Relaxed structures: R-3m RbErS2(10-14) on P21/c SrBiO3(010)

3 cells of RbErS2(10-14) on 2 of SrBiO3(010), with [20-2-1] along [101]; the film is strained by −1.0% and −4.7% in the plane and +1.6% along its normal. The learned potential PET-MAD placed the film on the substrate, for up to three pairs of terminations. DFT then relaxed up to 6 Å on each side of the interface, with the rest of the substrate held and the rest of the film rigid, and the same atoms of each slab alone.

The interface (32 Bi, 21 Er, 96 O, 21 Rb, 42 S and 32 Sr atoms), relaxed in r2SCAN+rVV10:
244
Lattice="0 8.4787 0 -11.8733 0 0 0 0 60.48" pbc="T T F"
O -7.275 4.269 7.905
O -1.338 4.269 7.905
O -9.975 3.98 8.194
O -4.038 3.98 8.194
Sr -8.739 6.045 8.692
Sr -2.803 6.045 8.692
Bi -11.715 0.109 9.139
Bi -5.778 0.109 9.139
Sr -8.536 2.408 9.241
Sr -2.599 2.408 9.241
Bi -11.676 4.249 9.185
Bi -5.739 4.249 9.185
O -11.289 6.333 9.384
O -5.352 6.333 9.384
O -7.808 8.331 9.442
O -1.871 8.331 9.442
O -6.155 2.246 9.713
O -0.218 2.246 9.713
O -7.758 4.814 10.55
O -1.822 4.814 10.55
O -11.042 0.131 11.145
O -5.105 0.131 11.145
O -10.779 4.112 11.171
O -4.842 4.112 11.171
O -8.51 2.263 11.846
O -2.574 2.263 11.846
Sr -5.982 6.328 11.904
Sr -0.045 6.328 11.904
Bi -9.026 0.009 12.171
Bi -3.089 0.009 12.171
Bi -8.924 4.298 12.201
Bi -2.987 4.298 12.201
Sr -5.963 2.176 12.347
Sr -0.026 2.176 12.347
O -9.505 6.308 12.529
O -3.569 6.308 12.529
O -7.187 4.677 13.34
O -1.25 4.677 13.34
O -7.043 7.989 13.474
O -1.107 7.989 13.474
O -10.012 3.75 13.925
O -4.075 3.75 13.925
O -10.155 0.437 14.059
O -4.218 0.437 14.059
Sr -8.827 6.366 14.919
Sr -2.891 6.366 14.919
O -6.553 2.019 14.974
O -0.617 2.019 14.974
Bi -5.937 0 15.229
Bi 0 0 15.229
Bi -5.937 4.239 15.229
Bi 0 4.239 15.229
Sr -8.983 2.113 15.54
Sr -3.046 2.113 15.54
O -11.257 6.46 15.485
O -5.32 6.46 15.485
O -7.655 8.042 16.4
O -1.718 8.042 16.4
O -7.798 4.729 16.534
O -1.862 4.729 16.534
O -10.767 0.489 16.985
O -4.83 0.489 16.985
O -10.623 3.802 17.119
O -4.687 3.802 17.119
O -8.288 2.22 18.035
O -2.352 2.22 18.035
Sr -6.014 6.352 17.98
Sr -0.078 6.352 17.98
Bi -8.905 0 18.29
Bi -2.968 0 18.29
Bi -8.905 4.239 18.29
Bi -2.968 4.239 18.29
O -9.522 6.259 18.545
O -3.585 6.259 18.545
Sr -11.796 2.127 18.6
Sr -5.859 2.127 18.6
O -7.187 4.677 19.46
O -1.25 4.677 19.46
O -7.043 7.989 19.594
O -1.107 7.989 19.594
O -10.012 3.75 20.046
O -4.075 3.75 20.046
O -10.155 0.437 20.18
O -4.218 0.437 20.18
Sr -8.827 6.366 21.04
Sr -2.891 6.366 21.04
O -6.553 2.019 21.095
O -0.617 2.019 21.095
Bi -5.937 0 21.35
Bi 0 0 21.35
Bi -5.937 4.239 21.35
Bi 0 4.239 21.35
O -11.257 6.46 21.605
O -5.32 6.46 21.605
Sr -8.983 2.113 21.66
Sr -3.046 2.113 21.66
O -7.655 8.042 22.52
O -1.718 8.042 22.52
O -7.798 4.729 22.655
O -1.862 4.729 22.655
O -10.767 0.489 23.106
O -4.83 0.489 23.106
O -10.623 3.802 23.24
O -4.687 3.802 23.24
Sr -6.014 6.352 24.1
Sr -0.078 6.352 24.1
O -8.288 2.22 24.155
O -2.352 2.22 24.155
Bi -8.905 0 24.41
Bi -2.968 0 24.41
Bi -8.905 4.239 24.41
Bi -2.968 4.239 24.41
Sr -11.796 2.127 24.72
Sr -5.859 2.127 24.72
O -9.522 6.259 24.666
O -3.585 6.259 24.666
O -7.187 4.677 25.581
O -1.25 4.677 25.581
O -7.043 7.989 25.715
O -1.107 7.989 25.715
O -10.012 3.75 26.166
O -4.075 3.75 26.166
O -10.155 0.437 26.3
O -4.218 0.437 26.3
O -6.499 2.059 27.145
O -0.665 2.066 27.109
Sr -2.995 6.369 27.278
Sr -8.913 6.481 27.288
Bi -0.036 0.054 27.395
Bi -0.074 4.237 27.416
Bi -5.947 0.041 27.469
Bi -6.071 4.269 27.48
Sr -3.055 2.111 27.743
O -11.499 6.481 27.689
Sr -8.907 2.101 27.76
O -5.525 6.488 27.807
O -8.036 4.428 28.425
O -1.864 8.291 28.506
O -2.071 4.393 28.595
O -7.725 8.355 28.617
O -10.825 0.568 29.061
O -4.74 0.5 29.179
O -9.267 6.473 29.765
O -10.792 4.043 29.95
O -3.262 6.481 29.992
O -8.261 2.228 30.238
O -4.913 4.087 30.199
Sr -11.632 6.428 30.201
O -2.499 2.044 30.274
Bi -8.782 4.427 30.427
Bi -2.784 8.465 30.424
Bi -8.938 0.067 30.485
Sr -5.705 6.633 30.501
Bi -2.9 4.383 30.551
Sr -0.027 2 30.656
Sr -5.89 1.81 30.967
O -0.95 8.251 31.418
O -7.203 8.22 31.646
O -4.265 0.006 31.828
O -11.011 1.427 32.844
S -10.066 6.417 33.063
S -5.956 6.102 33.626
S -2.132 6.185 33.569
Er -0.274 8.103 33.593
Er -7.829 7.908 33.676
Er -4.055 7.995 33.913
S -9.837 1.361 34.042
Rb -4.041 3.769 34.018
Rb -0.041 3.845 33.98
Rb -8.085 3.905 33.986
S -6.076 1.428 34.151
S -2.151 1.416 34.193
S -0.159 7.936 36.484
S -8.105 7.951 36.488
S -4.14 7.938 36.675
Rb -10.075 5.521 36.825
Er -10.102 1.215 36.912
Er -2.145 1.235 36.864
Er -6.114 1.256 36.86
Rb -6.114 5.507 36.914
Rb -2.147 5.51 36.864
S -8.125 3.051 37.143
S -4.133 3.061 37.174
S -0.157 3.061 37.152
S -10.077 1.118 39.602
S -6.119 1.118 39.602
S -2.161 1.118 39.602
Er -8.098 2.925 39.874
Er -4.14 2.925 39.874
Er -0.182 2.925 39.874
Rb -8.097 7.165 39.875
Rb -4.139 7.165 39.875
Rb -0.182 7.165 39.875
S -10.077 4.732 40.147
S -6.119 4.732 40.147
S -2.161 4.732 40.147
S -8.098 2.83 42.609
S -4.14 2.83 42.609
S -0.182 2.83 42.609
Rb -10.076 0.398 42.881
Rb -6.118 0.398 42.881
Rb -2.16 0.398 42.881
Er -10.077 4.638 42.881
Er -6.119 4.638 42.881
Er -2.161 4.638 42.881
S -8.098 6.444 43.153
S -4.14 6.444 43.153
S -0.182 6.444 43.153
S -10.077 4.542 45.616
S -6.119 4.542 45.616
S -2.161 4.542 45.616
Rb -8.097 2.11 45.888
Rb -4.139 2.11 45.888
Rb -0.182 2.11 45.888
Er -8.098 6.349 45.888
Er -4.14 6.349 45.888
Er -0.182 6.349 45.888
S -10.077 8.156 46.16
S -6.119 8.156 46.16
S -2.161 8.156 46.16
S -8.1 6.229 48.667
S -4.142 6.229 48.667
S -0.184 6.229 48.667
Er -10.078 8.017 48.93
Er -6.12 8.017 48.93
Er -2.162 8.017 48.93
Rb -10.076 3.864 49.009
Rb -6.119 3.864 49.009
Rb -2.161 3.864 49.009
S -8.099 1.415 49.094
S -4.141 1.415 49.094
S -0.183 1.415 49.094
Er -8.099 1.414 51.741
Er -4.141 1.414 51.741
Er -0.183 1.414 51.741
S -10.079 8.008 51.709
S -6.121 8.008 51.709
S -2.163 8.008 51.709
S -10.077 3.106 52.267
S -6.119 3.106 52.267
S -2.161 3.106 52.267
Rb -8.096 5.606 52.465
Rb -4.138 5.606 52.465
Rb -0.18 5.606 52.465

The strained slab of R-3m RbErS2(10-14) alone (21 Er, 21 Rb and 42 S atoms), relaxed in r2SCAN+rVV10:
84
Lattice="0 8.4787 0 -11.8733 0 0 0 0 33.6" pbc="T T F"
Rb -8.113 3.752 7.298
Rb -4.156 3.751 7.288
Rb -0.198 3.751 7.297
S -10.092 6.281 7.486
S -6.135 6.281 7.487
S -2.177 6.281 7.487
S -10.092 1.327 8.048
S -6.134 1.327 8.047
S -2.177 1.327 8.047
Er -8.113 7.95 8.026
Er -4.156 7.949 8.026
Er -0.198 7.95 8.026
S -8.114 7.944 10.62
S -4.156 7.945 10.621
S -0.198 7.945 10.62
Rb -10.093 5.471 10.726
Rb -6.134 5.472 10.727
Rb -2.177 5.471 10.727
Er -10.092 1.321 10.794
Er -6.135 1.321 10.793
Er -2.177 1.321 10.794
S -8.114 3.084 11.049
S -4.156 3.084 11.05
S -0.198 3.084 11.049
S -10.093 1.167 13.524
S -6.135 1.167 13.524
S -2.177 1.167 13.524
Er -8.114 2.974 13.796
Er -4.156 2.974 13.796
Er -0.198 2.974 13.796
Rb -8.113 7.213 13.796
Rb -4.155 7.213 13.796
Rb -0.197 7.213 13.796
S -10.092 4.781 14.068
S -6.135 4.781 14.068
S -2.177 4.781 14.068
S -8.114 2.879 16.531
S -4.156 2.879 16.531
S -0.198 2.879 16.531
Rb -10.092 0.446 16.803
Rb -6.134 0.446 16.803
Rb -2.176 0.446 16.803
Er -10.093 4.686 16.803
Er -6.135 4.686 16.803
Er -2.177 4.686 16.803
S -8.114 6.493 17.075
S -4.156 6.493 17.075
S -0.198 6.493 17.075
S -10.093 4.591 19.537
S -6.135 4.591 19.537
S -2.177 4.591 19.537
Rb -8.113 2.158 19.81
Rb -4.155 2.158 19.81
Rb -0.197 2.158 19.81
Er -8.114 6.398 19.809
Er -4.156 6.398 19.809
Er -0.198 6.398 19.809
S -10.092 8.205 20.082
S -6.135 8.205 20.082
S -2.177 8.205 20.082
S -8.115 6.277 22.588
S -4.157 6.277 22.588
S -0.2 6.277 22.588
Rb -10.092 3.912 22.93
Rb -6.134 3.912 22.93
Rb -2.177 3.912 22.93
Er -10.094 8.065 22.851
Er -6.136 8.065 22.851
Er -2.178 8.065 22.851
S -8.115 1.464 23.015
S -4.157 1.464 23.015
S -0.199 1.464 23.015
S -10.095 8.057 25.63
S -6.137 8.057 25.63
S -2.179 8.057 25.63
Er -8.114 1.463 25.663
Er -4.157 1.463 25.663
Er -0.199 1.463 25.663
S -10.093 3.155 26.189
S -6.135 3.155 26.189
S -2.177 3.155 26.189
Rb -8.112 5.654 26.387
Rb -4.154 5.654 26.387
Rb -0.196 5.654 26.387

The interface (32 Bi, 21 Er, 96 O, 21 Rb, 42 S and 32 Sr atoms), relaxed in r2SCAN+rVV10:
244
Lattice="0 8.4787 0 -11.8733 0 0 0 0 57.6" pbc="T T F"
O -9.677 4.132 6.612
O -3.741 4.132 6.612
O -9.856 0.178 6.686
O -3.92 0.178 6.686
O -6.28 2.022 7.271
O -0.343 2.022 7.271
Sr -8.863 6.359 7.283
Sr -2.926 6.359 7.283
Bi -11.571 4.194 7.36
Bi -5.635 4.194 7.36
Bi -11.622 0.072 7.668
Bi -5.685 0.072 7.668
Sr -8.712 2.161 7.659
Sr -2.775 2.161 7.659
O -11.341 6.455 7.727
O -5.404 6.455 7.727
O -7.577 8.163 8.514
O -1.64 8.163 8.514
O -7.798 4.813 8.903
O -1.861 4.813 8.903
O -10.779 3.921 9.377
O -4.842 3.921 9.377
O -10.885 0.391 9.549
O -4.949 0.391 9.549
O -8.387 2.247 10.25
O -2.451 2.247 10.25
Sr -6.049 6.309 10.226
Sr -0.112 6.309 10.226
Bi -8.932 4.277 10.528
Bi -2.995 4.277 10.528
Bi -8.919 0.021 10.574
Bi -2.982 0.021 10.574
O -9.558 6.28 10.835
O -3.622 6.28 10.835
Sr -11.864 2.209 10.871
Sr -5.927 2.209 10.871
O -7.187 4.677 11.715
O -1.25 4.677 11.715
O -7.043 7.989 11.85
O -1.107 7.989 11.85
O -10.012 3.75 12.301
O -4.075 3.75 12.301
O -10.155 0.437 12.435
O -4.218 0.437 12.435
O -6.553 2.019 13.35
O -0.617 2.019 13.35
Sr -8.827 6.366 13.295
Sr -2.891 6.366 13.295
Bi -5.937 0 13.605
Bi 0 0 13.605
Bi -5.937 4.239 13.605
Bi 0 4.239 13.605
Sr -8.983 2.113 13.915
Sr -3.046 2.113 13.915
O -11.257 6.46 13.861
O -5.32 6.46 13.861
O -7.655 8.042 14.776
O -1.718 8.042 14.776
O -7.798 4.729 14.91
O -1.862 4.729 14.91
O -10.767 0.489 15.361
O -4.83 0.489 15.361
O -10.623 3.802 15.495
O -4.687 3.802 15.495
O -8.288 2.22 16.41
O -2.352 2.22 16.41
Sr -6.014 6.352 16.355
Sr -0.078 6.352 16.355
Bi -8.905 0 16.666
Bi -2.968 0 16.666
Bi -8.905 4.239 16.666
Bi -2.968 4.239 16.666
O -9.522 6.259 16.921
O -3.585 6.259 16.921
Sr -11.796 2.127 16.976
Sr -5.859 2.127 16.976
O -7.187 4.677 17.836
O -1.25 4.677 17.836
O -7.043 7.989 17.97
O -1.107 7.989 17.97
O -10.012 3.75 18.421
O -4.075 3.75 18.421
O -10.155 0.437 18.555
O -4.218 0.437 18.555
Sr -8.827 6.366 19.416
Sr -2.891 6.366 19.416
O -6.553 2.019 19.471
O -0.617 2.019 19.471
Bi -5.937 0 19.726
Bi 0 0 19.726
Bi -5.937 4.239 19.726
Bi 0 4.239 19.726
Sr -8.983 2.113 20.036
Sr -3.046 2.113 20.036
O -11.257 6.46 19.981
O -5.32 6.46 19.981
O -7.655 8.042 20.896
O -1.718 8.042 20.896
O -7.798 4.729 21.031
O -1.862 4.729 21.031
O -10.767 0.489 21.482
O -4.83 0.489 21.482
O -10.623 3.802 21.616
O -4.687 3.802 21.616
O -8.288 2.22 22.531
O -2.352 2.22 22.531
Sr -6.014 6.352 22.476
Sr -0.078 6.352 22.476
Bi -8.905 0 22.786
Bi -2.968 0 22.786
Bi -8.905 4.239 22.786
Bi -2.968 4.239 22.786
O -9.522 6.259 23.041
O -3.585 6.259 23.041
Sr -11.796 2.127 23.096
Sr -5.859 2.127 23.096
O -7.187 4.677 23.957
O -1.25 4.677 23.957
O -7.043 7.989 24.091
O -1.107 7.989 24.091
O -10.012 3.75 24.542
O -4.075 3.75 24.542
O -10.155 0.437 24.676
O -4.218 0.437 24.676
O -0.672 2.006 25.506
Sr -2.891 6.349 25.517
Sr -8.865 6.414 25.539
O -6.513 2.035 25.602
Bi -11.87 0.026 25.826
Bi -0.002 4.235 25.842
Bi -5.927 0.019 25.884
Bi -5.942 4.288 25.87
O -11.307 6.451 26.043
Sr -8.949 2.089 26.108
Sr -3.097 2.067 26.099
O -5.325 6.491 26.228
O -7.86 4.664 26.978
O -1.752 7.932 27.048
O -7.806 8.174 27.004
O -1.781 4.906 27.266
O -10.71 0.528 27.444
O -4.769 0.512 27.548
O -4.589 3.822 27.716
O -10.621 3.957 27.828
O -1.992 2.032 28.331
O -8.304 2.293 28.511
Sr -11.824 6.346 28.556
Bi -8.76 4.331 28.811
Bi -2.486 0.091 28.938
Bi -2.847 4.097 28.895
Sr -5.58 6.561 28.856
O -9.413 6.305 28.964
Bi -8.677 8.432 28.953
Sr -11.562 2.086 29.135
Sr -5.94 2.163 29.058
O -6.794 8.417 29.796
O -0.628 8.357 29.82
O -7.015 4.763 29.891
O -3.48 5.976 30.019
O -0.406 4.233 30.51
S -9.359 3.15 31.444
S -1.312 3.272 31.599
S -5.109 3.084 31.854
Er -3.39 5.19 32.016
Er -7.189 4.827 32.05
Rb -11.231 0.527 32.273
Rb -3.206 0.619 32.361
Rb -7.304 0.696 32.387
Er -11.178 4.916 32.363
S -9.204 6.625 32.544
S -5.395 6.75 32.603
S -1.268 6.659 32.666
S -7.269 4.587 34.901
S -3.296 4.638 34.915
S -11.197 4.582 34.997
Rb -5.26 2.201 35.21
Rb -9.219 2.164 35.294
Rb -1.331 2.192 35.333
Er -9.197 6.422 35.276
Er -5.281 6.389 35.273
Er -1.344 6.41 35.303
S -11.204 8.225 35.564
S -7.249 8.225 35.586
S -3.304 8.232 35.568
S -9.231 6.279 38.014
S -5.273 6.279 38.014
S -1.315 6.279 38.014
Rb -11.209 3.847 38.286
Rb -7.251 3.847 38.286
Rb -3.293 3.847 38.286
Er -11.21 8.086 38.286
Er -7.252 8.086 38.286
Er -3.294 8.086 38.286
S -9.231 1.415 38.558
S -5.273 1.415 38.558
S -1.315 1.415 38.558
S -11.21 7.991 41.02
S -7.252 7.991 41.02
S -3.294 7.991 41.02
Er -9.231 1.32 41.292
Er -5.273 1.32 41.292
Er -1.315 1.32 41.292
Rb -9.23 5.559 41.293
Rb -5.272 5.559 41.293
Rb -1.315 5.559 41.293
S -11.21 3.127 41.565
S -7.252 3.127 41.565
S -3.294 3.127 41.565
S -9.231 1.224 44.027
S -5.273 1.224 44.027
S -1.315 1.224 44.027
Er -11.21 3.032 44.299
Er -7.252 3.032 44.299
Er -3.294 3.032 44.299
Rb -11.209 7.271 44.299
Rb -7.251 7.271 44.299
Rb -3.293 7.271 44.299
S -9.231 4.839 44.572
S -5.273 4.839 44.572
S -1.315 4.839 44.572
S -11.211 2.911 47.078
S -7.253 2.911 47.078
S -3.296 2.911 47.078
Er -9.232 4.699 47.341
Er -5.274 4.699 47.341
Er -1.316 4.699 47.341
Rb -9.23 0.546 47.42
Rb -5.273 0.546 47.42
Rb -1.315 0.546 47.42
S -11.211 6.576 47.505
S -7.253 6.576 47.505
S -3.295 6.576 47.505
S -9.233 4.691 50.12
S -5.275 4.691 50.12
S -1.317 4.691 50.12
Er -11.21 6.575 50.152
Er -7.253 6.575 50.152
Er -3.295 6.575 50.152
S -9.231 8.267 50.679
S -5.273 8.267 50.679
S -1.315 8.267 50.679
Rb -11.208 2.288 50.877
Rb -7.25 2.288 50.877
Rb -3.292 2.288 50.877
